Relaxed surfaces of TaNb5C6 (C2/m)

Miller indices refer to the conventional cell with roughly a = 5.5 Å, b = 9.6 Å, c = 5.5 Å, beta = 109.5°. A slab's termination, or an adsorbate's site, needn't be the most stable one. Unless it was free, the lattice is the bulk crystal's, which may come from another functional.

A (131) slab (24 C, 20 Nb and 4 Ta atoms), relaxed in RPBE:
48
Lattice="7.1202 0 0 -2.8471 8.5427 0 0 0 21.6871" pbc="T T F"
C -0.001 0.002 7.423
C 4.271 1.436 7.42
C 1.435 2.852 7.427
C 5.686 4.266 7.417
C 2.852 5.684 7.419
C 0.002 7.118 7.445
Nb 2.138 0.714 7.61
Nb -0.71 2.136 7.617
Ta 3.559 3.56 7.602
Nb 0.713 4.982 7.611
Nb 4.983 6.406 7.608
Nb 2.138 7.83 7.607
C 2.14 0.701 9.664
C -0.706 2.137 9.686
C 3.555 3.559 9.652
C 0.712 4.995 9.664
C -2.12 6.413 9.666
C 2.12 7.824 9.662
Nb 7.102 -0.001 9.783
Nb 4.287 1.43 9.787
Nb 1.42 2.846 9.787
Nb 5.692 4.264 9.788
Nb 2.867 5.7 9.784
Ta -0.002 7.118 9.779
Nb 2.155 0.713 11.904
Ta -0.708 2.137 11.908
Nb 3.543 3.555 11.903
Nb 0.718 4.991 11.899
Nb -2.13 6.409 11.9
Nb 2.123 7.825 11.9
C -0.003 0.011 12.023
C 4.29 1.431 12.025
C 1.41 2.842 12.021
C 5.698 4.26 12.023
C 2.855 5.696 12.035
C -0.004 7.118 12.001
Nb 4.272 1.425 14.08
Nb 1.427 2.849 14.079
Nb -1.423 4.273 14.077
Ta 2.851 5.695 14.085
Nb -0.001 7.119 14.07
Nb 4.272 8.541 14.077
C -0.712 2.137 14.242
C 2.137 0.711 14.264
C 3.558 3.571 14.268
C 0.724 4.989 14.27
C 4.975 6.403 14.26
C 2.139 7.819 14.268

A (131) slab with H added as an adsorbate (24 C, 1 H, 20 Nb and 4 Ta atoms), relaxed in RPBE with the first 24 atoms held:
49
Lattice="7.1202 0 0 -2.8471 8.5427 0 0 0 21.6871" pbc="T T F"
C -0.001 0.002 6.173
C 4.271 1.436 6.17
C 1.435 2.852 6.177
C 5.686 4.266 6.167
C 2.852 5.684 6.169
C 0.002 7.118 6.195
Nb 2.138 0.714 6.36
Nb -0.71 2.136 6.367
Ta 3.559 3.56 6.352
Nb 0.713 4.982 6.361
Nb 4.983 6.406 6.358
Nb 2.138 7.83 6.357
C 2.14 0.701 8.414
C -0.706 2.137 8.436
C 3.555 3.559 8.402
C 0.712 4.995 8.414
C -2.12 6.413 8.416
C 2.12 7.824 8.412
Nb 7.102 -0.001 8.533
Nb 4.287 1.43 8.537
Nb 1.42 2.846 8.537
Nb 5.692 4.264 8.538
Nb 2.867 5.7 8.534
Ta -0.002 7.118 8.529
Nb 2.154 0.721 10.648
Ta -0.709 2.131 10.651
Nb 3.52 3.608 10.664
Nb 0.78 5.002 10.664
Nb 4.923 6.394 10.664
Nb 2.159 7.777 10.66
C 0.003 0.014 10.78
C 4.289 1.431 10.766
C 1.408 2.841 10.777
C -1.411 4.264 10.773
C 2.854 5.696 10.757
C -0.014 7.116 10.752
Nb 0.002 0.01 12.834
Nb 4.272 1.423 12.813
Nb 1.427 2.839 12.835
Nb -1.417 4.265 12.821
Nb -0.006 7.128 12.812
C 2.14 0.711 13.01
C -0.713 2.138 12.992
C 3.561 3.558 13
C 0.713 4.986 12.992
Ta 2.849 5.696 13.011
C -2.132 6.407 12.987
C 2.137 7.831 12.998
H 2.861 5.694 14.843

A (131) slab with H added as an adsorbate (24 C, 1 H, 20 Nb and 4 Ta atoms), relaxed in RPBE with the first 24 atoms held:
49
Lattice="7.1202 0 0 -2.8471 8.5427 0 0 0 21.6871" pbc="T T F"
C -0.001 0.002 6.173
C 4.271 1.436 6.17
C 1.435 2.852 6.177
C 5.686 4.266 6.167
C 2.852 5.684 6.169
C 0.002 7.118 6.195
Nb 2.138 0.714 6.36
Nb -0.71 2.136 6.367
Ta 3.559 3.56 6.352
Nb 0.713 4.982 6.361
Nb 4.983 6.406 6.358
Nb 2.138 7.83 6.357
C 2.14 0.701 8.414
C -0.706 2.137 8.436
C 3.555 3.559 8.402
C 0.712 4.995 8.414
C -2.12 6.413 8.416
C 2.12 7.824 8.412
Nb 7.102 -0.001 8.533
Nb 4.287 1.43 8.537
Nb 1.42 2.846 8.537
Nb 5.692 4.264 8.538
Nb 2.867 5.7 8.534
Ta -0.002 7.118 8.529
Nb 0.721 4.993 10.572
Nb 2.107 7.806 10.646
Nb 2.159 0.71 10.651
Ta -0.69 2.153 10.654
Nb 3.53 3.562 10.663
Nb -2.115 6.4 10.66
C -0.007 7.118 10.745
C 7.111 0.009 10.765
C 4.302 1.433 10.764
C 1.414 2.841 10.766
C 5.699 4.257 10.772
C 2.855 5.698 10.783
Nb 4.298 1.42 12.815
Nb 1.458 2.792 12.832
Nb 5.667 4.257 12.827
Ta 2.873 5.709 12.837
Nb -0.024 7.172 12.824
Nb 4.256 8.541 12.814
C 2.139 0.709 13.032
C -0.708 2.133 12.981
C 3.579 3.57 13.014
C 4.963 6.4 13.021
C 2.14 7.825 13.002
C 0.745 4.994 13.412
H 0.662 4.96 14.529

A (131) slab with OH added as an adsorbate (24 C, 1 H, 20 Nb, 1 O and 4 Ta atoms), relaxed in RPBE with the first 24 atoms held:
50
Lattice="7.1202 0 0 -2.8471 8.5427 0 0 0 21.6871" pbc="T T F"
C -0.001 0.002 6.173
C 4.271 1.436 6.17
C 1.435 2.852 6.177
C 5.686 4.266 6.167
C 2.852 5.684 6.169
C 0.002 7.118 6.195
Nb 2.138 0.714 6.36
Nb -0.71 2.136 6.367
Ta 3.559 3.56 6.352
Nb 0.713 4.982 6.361
Nb 4.983 6.406 6.358
Nb 2.138 7.83 6.357
C 2.14 0.701 8.414
C -0.706 2.137 8.436
C 3.555 3.559 8.402
C 0.712 4.995 8.414
C -2.12 6.413 8.416
C 2.12 7.824 8.412
Nb 7.102 -0.001 8.533
Nb 4.287 1.43 8.537
Nb 1.42 2.846 8.537
Nb 5.692 4.264 8.538
Nb 2.867 5.7 8.534
Ta -0.002 7.118 8.529
Nb 2.159 0.719 10.645
Ta 6.406 2.133 10.648
Nb 3.521 3.612 10.663
Nb 0.782 5.003 10.66
Nb 4.921 6.391 10.66
C -0.013 7.116 10.748
Nb 2.161 7.77 10.666
C 0.003 0.013 10.774
C 4.289 1.43 10.765
C 1.408 2.841 10.772
C -1.411 4.262 10.768
C 2.854 5.694 10.803
Nb 0.006 0.011 12.824
Nb 4.271 1.425 12.81
Nb 1.424 2.836 12.827
Nb -1.416 4.265 12.815
Nb -0.008 7.129 12.804
C 2.14 0.71 13.008
C 6.406 2.138 12.989
C 3.558 3.562 13.002
C 0.707 4.983 12.972
C -2.126 6.409 12.969
C 2.139 7.831 13.007
Ta 2.849 5.694 13.153
O 2.855 5.675 15.12
H 2.657 6.459 15.651

A (131) slab with OH added as an adsorbate (24 C, 1 H, 20 Nb, 1 O and 4 Ta atoms), relaxed in RPBE with the first 24 atoms held:
50
Lattice="7.1202 0 0 -2.8471 8.5427 0 0 0 21.6871" pbc="T T F"
C -0.001 0.002 6.173
C 4.271 1.436 6.17
C 1.435 2.852 6.177
C 5.686 4.266 6.167
C 2.852 5.684 6.169
C 0.002 7.118 6.195
Nb 2.138 0.714 6.36
Nb -0.71 2.136 6.367
Ta 3.559 3.56 6.352
Nb 0.713 4.982 6.361
Nb 4.983 6.406 6.358
Nb 2.138 7.83 6.357
C 2.14 0.701 8.414
C -0.706 2.137 8.436
C 3.555 3.559 8.402
C 0.712 4.995 8.414
C -2.12 6.413 8.416
C 2.12 7.824 8.412
Nb 7.102 -0.001 8.533
Nb 4.287 1.43 8.537
Nb 1.42 2.846 8.537
Nb 5.692 4.264 8.538
Nb 2.867 5.7 8.534
Ta -0.002 7.118 8.529
Ta -0.704 2.141 10.647
Nb 3.543 3.549 10.643
Nb 2.176 0.668 10.661
Nb 0.689 5.033 10.653
Nb -2.061 6.424 10.666
Nb 2.062 7.813 10.659
C 7.109 0.009 10.769
C 4.292 1.432 10.775
C 1.412 2.843 10.758
C 5.694 4.258 10.774
C 2.866 5.699 10.779
C 0 7.119 10.774
Nb 7.115 0.011 12.812
Nb 4.271 1.438 12.829
Nb 1.429 2.851 12.807
Nb 5.697 4.26 12.825
Ta 2.856 5.687 12.82
C 2.134 0.73 12.978
C -0.708 2.136 12.991
C 3.556 3.572 13.014
C 0.731 4.974 12.984
C 4.97 6.404 12.993
C 2.145 7.821 12.993
Nb 0.006 7.122 13.145
O -0.008 7.127 15.12
H -0.789 6.863 15.627

A (10-1) slab (24 C, 20 Nb and 4 Ta atoms), relaxed in RPBE:
48
Lattice="6.3684 0 0 0 9.5533 0 0 0 21.6823" pbc="T T F"
C 0 0 7.444
C 3.183 0 7.416
C 3.191 3.197 7.428
C 6.361 3.196 7.423
C 3.191 6.357 7.428
C 6.361 6.357 7.423
Nb 1.592 1.595 7.608
Nb 4.775 1.594 7.609
Nb 1.592 4.777 7.623
Ta 4.776 4.777 7.608
Nb 1.592 7.958 7.608
Nb 4.775 7.959 7.609
C 1.582 1.581 9.664
C 4.786 1.58 9.667
C 1.596 4.777 9.689
C 4.772 4.777 9.658
C 1.582 7.972 9.664
C 4.786 7.973 9.667
Ta 0.001 0 9.772
Nb 3.182 0 9.773
Nb 0.002 3.178 9.791
Nb 3.181 3.163 9.789
Nb 0.002 6.375 9.791
Nb 3.181 6.39 9.789
Nb 1.59 1.599 11.891
Nb 4.779 1.614 11.893
Ta 1.591 4.777 11.91
Nb 4.778 4.777 11.909
Nb 4.779 7.94 11.893
Nb 1.59 7.954 11.891
C 3.188 0 12.025
C 6.364 0 11.993
C 0.01 3.195 12.019
C 3.175 3.196 12.016
C 0.01 6.358 12.019
C 3.175 6.357 12.016
Nb 0.001 0 14.059
Ta 3.184 0 14.074
Nb 0 3.182 14.075
Nb 3.185 3.182 14.073
Nb 0 6.371 14.075
Nb 3.185 6.371 14.073
C 1.592 4.777 14.239
C 1.599 1.58 14.259
C 4.77 1.58 14.254
C 4.777 4.777 14.267
C 1.599 7.973 14.259
C 4.77 7.973 14.254

A (10-1) slab with H added as an adsorbate (24 C, 1 H, 20 Nb and 4 Ta atoms), relaxed in RPBE with the first 24 atoms held:
49
Lattice="6.3684 0 0 0 9.5533 0 0 0 21.6823" pbc="T T F"
C 0 0 6.194
C 3.183 0 6.166
C 3.191 3.197 6.178
C 6.361 3.196 6.173
C 3.191 6.357 6.178
C 6.361 6.357 6.173
Nb 1.592 1.595 6.358
Nb 4.775 1.594 6.359
Nb 1.592 4.777 6.373
Ta 4.776 4.777 6.358
Nb 1.592 7.958 6.358
Nb 4.775 7.959 6.359
C 1.582 1.581 8.414
C 4.786 1.58 8.417
C 1.596 4.777 8.439
C 4.772 4.777 8.408
C 1.582 7.972 8.414
C 4.786 7.973 8.417
Ta 0.001 0 8.522
Nb 3.182 0 8.523
Nb 0.002 3.178 8.541
Nb 3.181 3.163 8.539
Nb 0.002 6.375 8.541
Nb 3.181 6.39 8.539
Nb 1.648 1.562 10.665
Nb 4.722 1.572 10.667
Ta 1.608 4.777 10.655
Nb 4.757 4.777 10.655
Nb 1.648 7.992 10.665
Nb 4.722 7.981 10.667
C 3.188 0 10.753
C 6.366 0 10.752
C 0.008 3.184 10.761
C 3.175 3.196 10.775
C 0.009 6.369 10.761
C 3.175 6.358 10.775
Nb 0 0 12.818
Nb 3.185 3.188 12.84
Nb 6.367 3.182 12.806
Nb 3.186 6.366 12.84
Nb 6.367 6.371 12.806
Ta 3.183 0 13.017
C 1.591 1.59 12.999
C 4.778 1.591 12.992
C 1.59 4.777 12.988
C 4.777 4.777 13.011
C 1.591 7.964 12.999
C 4.779 7.963 12.992
H 3.196 9.552 14.846

A (10-1) slab with H added as an adsorbate (24 C, 1 H, 20 Nb and 4 Ta atoms), relaxed in RPBE with the first 24 atoms held:
49
Lattice="6.3684 0 0 0 9.5533 0 0 0 21.6823" pbc="T T F"
C 0 0 6.194
C 3.183 0 6.166
C 3.191 3.197 6.178
C 6.361 3.196 6.173
C 3.191 6.357 6.178
C 6.361 6.357 6.173
Nb 1.592 1.595 6.358
Nb 4.775 1.594 6.359
Nb 1.592 4.777 6.373
Ta 4.776 4.777 6.358
Nb 1.592 7.958 6.358
Nb 4.775 7.959 6.359
C 1.582 1.581 8.414
C 4.786 1.58 8.417
C 1.596 4.777 8.439
C 4.772 4.777 8.408
C 1.582 7.972 8.414
C 4.786 7.973 8.417
Ta 0.001 0 8.522
Nb 3.182 0 8.523
Nb 0.002 3.178 8.541
Nb 3.181 3.163 8.539
Nb 0.002 6.375 8.541
Nb 3.181 6.39 8.539
Nb 1.591 1.59 10.641
Nb 1.586 7.961 10.569
C 6.367 0 10.741
Nb 4.783 1.598 10.656
Ta 1.594 4.786 10.662
Nb 4.779 4.788 10.672
Nb 4.781 7.942 10.657
C 0.01 3.195 10.769
C 3.178 3.195 10.768
C 0.015 6.363 10.77
C 3.172 6.362 10.768
C 3.186 9.551 10.779
Ta 3.199 0.014 12.834
Nb 6.35 0.022 12.816
Nb 0.008 3.184 12.829
Nb 3.186 3.181 12.828
Nb 3.209 6.348 12.832
Nb 6.351 6.351 12.833
C 1.601 1.589 12.998
C 4.773 1.563 13.023
C 1.595 4.772 12.987
C 4.781 4.795 13.03
C 4.776 7.971 13.009
C 1.614 7.98 13.459
H 1.586 7.93 14.579

A (10-1) slab with OH added as an adsorbate (24 C, 1 H, 20 Nb, 1 O and 4 Ta atoms), relaxed in RPBE with the first 24 atoms held:
50
Lattice="6.3684 0 0 0 9.5533 0 0 0 21.6823" pbc="T T F"
C 0 0 6.194
C 3.183 0 6.166
C 3.191 3.197 6.178
C 6.361 3.196 6.173
C 3.191 6.357 6.178
C 6.361 6.357 6.173
Nb 1.592 1.595 6.358
Nb 4.775 1.594 6.359
Nb 1.592 4.777 6.373
Ta 4.776 4.777 6.358
Nb 1.592 7.958 6.358
Nb 4.775 7.959 6.359
C 1.582 1.581 8.414
C 4.786 1.58 8.417
C 1.596 4.777 8.439
C 4.772 4.777 8.408
C 1.582 7.972 8.414
C 4.786 7.973 8.417
Ta 0.001 0 8.522
Nb 3.182 0 8.523
Nb 0.002 3.178 8.541
Nb 3.181 3.163 8.539
Nb 0.002 6.375 8.541
Nb 3.181 6.39 8.539
C 6.367 0 10.745
Nb 1.653 1.557 10.668
Nb 4.722 1.573 10.661
Ta 1.605 4.776 10.654
Nb 4.762 4.777 10.652
Nb 1.648 7.99 10.661
Nb 4.717 7.985 10.664
C 3.189 -0.001 10.791
C 0.011 3.185 10.758
C 3.176 3.196 10.769
C 0.008 6.367 10.757
C 3.175 6.357 10.77
Nb -0.001 3.186 12.8
Nb 3.189 3.193 12.831
Nb 3.182 6.363 12.833
Nb 6.366 6.367 12.8
Nb 6.367 9.551 12.806
C 1.591 1.59 13.002
C 4.784 1.596 12.976
C 1.59 4.778 12.984
C 4.778 4.776 13.01
C 1.584 7.956 12.981
C 4.776 7.964 12.991
Ta 3.186 9.551 13.152
O 3.202 9.536 15.118
H 2.565 0.479 15.65

A (10-1) slab with OH added as an adsorbate (24 C, 1 H, 20 Nb, 1 O and 4 Ta atoms), relaxed in RPBE with the first 24 atoms held:
50
Lattice="6.3684 0 0 0 9.5533 0 0 0 21.6823" pbc="T T F"
C 0 0 6.194
C 3.183 0 6.166
C 3.191 3.197 6.178
C 6.361 3.196 6.173
C 3.191 6.357 6.178
C 6.361 6.357 6.173
Nb 1.592 1.595 6.358
Nb 4.775 1.594 6.359
Nb 1.592 4.777 6.373
Ta 4.776 4.777 6.358
Nb 1.592 7.958 6.358
Nb 4.775 7.959 6.359
C 1.582 1.581 8.414
C 4.786 1.58 8.417
C 1.596 4.777 8.439
C 4.772 4.777 8.408
C 1.582 7.972 8.414
C 4.786 7.973 8.417
Ta 0.001 0 8.522
Nb 3.182 0 8.523
Nb 0.002 3.178 8.541
Nb 3.181 3.163 8.539
Nb 0.002 6.375 8.541
Nb 3.181 6.39 8.539
Nb 1.609 1.601 10.639
Nb 4.757 1.613 10.639
Ta 1.64 4.806 10.676
Nb 4.718 4.815 10.678
Nb 1.652 7.918 10.662
Nb 4.728 7.913 10.652
C 0 9.548 10.733
C 3.188 0.001 10.777
C 0.005 3.204 10.756
C 3.174 3.198 10.771
C 0.01 6.359 10.77
C 3.177 6.354 10.796
Nb 0.001 0.004 12.784
Ta 3.187 0.007 12.829
Nb 3.18 3.175 12.836
Nb 6.366 3.176 12.799
Nb 6.367 6.37 12.822
C 1.597 1.581 13.007
C 4.772 1.58 13.004
C 1.578 4.761 12.966
C 4.782 4.769 13.002
C 1.591 7.983 13.001
C 4.781 7.986 12.974
Nb 3.189 6.37 13.15
O 3.185 6.355 15.125
H 2.621 6.942 15.648

A (131) slab (30 C, 25 Nb and 5 Ta atoms), relaxed in r2SCAN:
60
Lattice="7.0822 0 0 -2.8341 8.4979 0 0 0 23.8915" pbc="T T F"
C 0.006 0.002 7.405
C 4.242 1.436 7.413
C 1.434 2.842 7.42
C 5.652 4.246 7.413
C 2.839 5.648 7.417
C 0.002 7.081 7.452
Nb 2.124 0.717 7.601
Nb -0.709 2.129 7.6
Ta 3.541 3.542 7.604
Nb 0.717 4.953 7.598
Nb -2.124 6.37 7.6
Nb 2.129 7.792 7.595
Nb 7.056 0.007 9.708
C 2.133 0.697 9.694
Nb 4.291 1.403 9.711
C -0.702 2.127 9.718
Nb 1.393 2.829 9.71
C 3.537 3.541 9.68
Nb -1.403 4.239 9.715
C 0.709 4.974 9.698
Nb 2.833 5.694 9.719
C -2.106 6.381 9.698
Ta 0.006 7.082 9.719
C 2.105 7.784 9.7
C 0.003 0.016 11.944
Nb 2.13 0.715 11.941
C 4.258 1.426 11.945
Ta -0.706 2.126 11.946
C 1.412 2.827 11.947
C 5.667 4.237 11.947
Nb 0.712 4.956 11.949
Nb -2.123 6.375 11.946
C -0.004 7.088 11.931
Nb 2.124 7.794 11.942
Nb 3.539 3.538 11.951
C 2.839 5.662 11.961
Nb 7.072 0.014 14.177
C 2.133 0.712 14.212
Nb 4.277 1.423 14.182
C 6.372 2.126 14.174
Nb 1.379 2.85 14.181
C 3.537 3.555 14.198
Nb -1.386 4.246 14.184
C 0.731 4.967 14.192
Ta 2.83 5.668 14.173
C 4.942 6.37 14.193
Nb 0.003 7.057 14.173
C 2.126 7.777 14.193
Ta 2.129 0.711 16.288
Nb -0.703 2.124 16.292
Nb 3.545 3.536 16.291
Nb 0.707 4.959 16.296
Nb -2.123 6.38 16.291
Nb 2.119 7.798 16.294
C 2.834 5.669 16.44
C 0.017 0.007 16.479
C 4.236 1.411 16.471
C 1.427 2.817 16.479
C 5.664 4.251 16.486
C -0.004 7.103 16.474

A (10-1) slab (30 C, 25 Nb and 5 Ta atoms), relaxed in r2SCAN:
60
Lattice="6.3328 0 0 0 9.5033 0 0 0 23.8894" pbc="T T F"
C 3.168 0 7.406
C 6.331 0 7.446
C 3.179 3.181 7.416
C 6.32 3.18 7.413
C 3.179 6.322 7.416
C 6.32 6.324 7.413
Nb 1.586 1.587 7.591
Nb 4.747 1.589 7.599
Nb 1.584 4.752 7.601
Ta 4.749 4.752 7.605
Nb 1.586 7.916 7.591
Nb 4.747 7.914 7.599
Ta 0.02 0 9.712
Nb 3.146 0 9.712
C 1.572 1.57 9.697
C 4.759 1.572 9.693
Nb 0.025 3.16 9.717
Nb 3.139 3.152 9.713
C 1.585 4.752 9.714
C 4.748 4.752 9.676
Nb 0.025 6.343 9.717
Nb 3.139 6.352 9.713
C 1.572 7.934 9.697
C 4.759 7.931 9.693
C 6.325 0 11.932
Nb 1.583 1.588 11.945
Nb 4.749 1.593 11.945
C 0.002 3.183 11.944
C 3.163 3.183 11.945
Ta 1.583 4.752 11.945
Nb 4.749 4.752 11.945
C 0.002 6.32 11.944
C 3.163 6.32 11.945
Nb 1.583 7.916 11.945
Nb 4.749 7.91 11.945
C 3.173 0 11.957
Nb 0.02 0 14.178
Ta 3.146 0 14.177
C 1.594 1.57 14.192
C 4.739 1.572 14.196
Nb 0.026 3.152 14.176
Nb 3.14 3.16 14.173
C 1.581 4.752 14.175
C 4.75 4.752 14.213
Nb 3.14 6.343 14.173
Nb 0.026 6.352 14.176
C 1.594 7.934 14.192
C 4.739 7.931 14.196
Nb 1.579 1.587 16.298
Nb 4.751 1.589 16.291
Nb 1.581 4.752 16.288
Ta 4.75 4.752 16.284
Nb 1.579 7.916 16.298
Nb 4.751 7.914 16.291
C 3.167 0 16.443
C 6.33 0 16.484
C 3.178 3.18 16.477
C 6.32 3.181 16.473
C 3.178 6.324 16.477
C 6.32 6.322 16.473
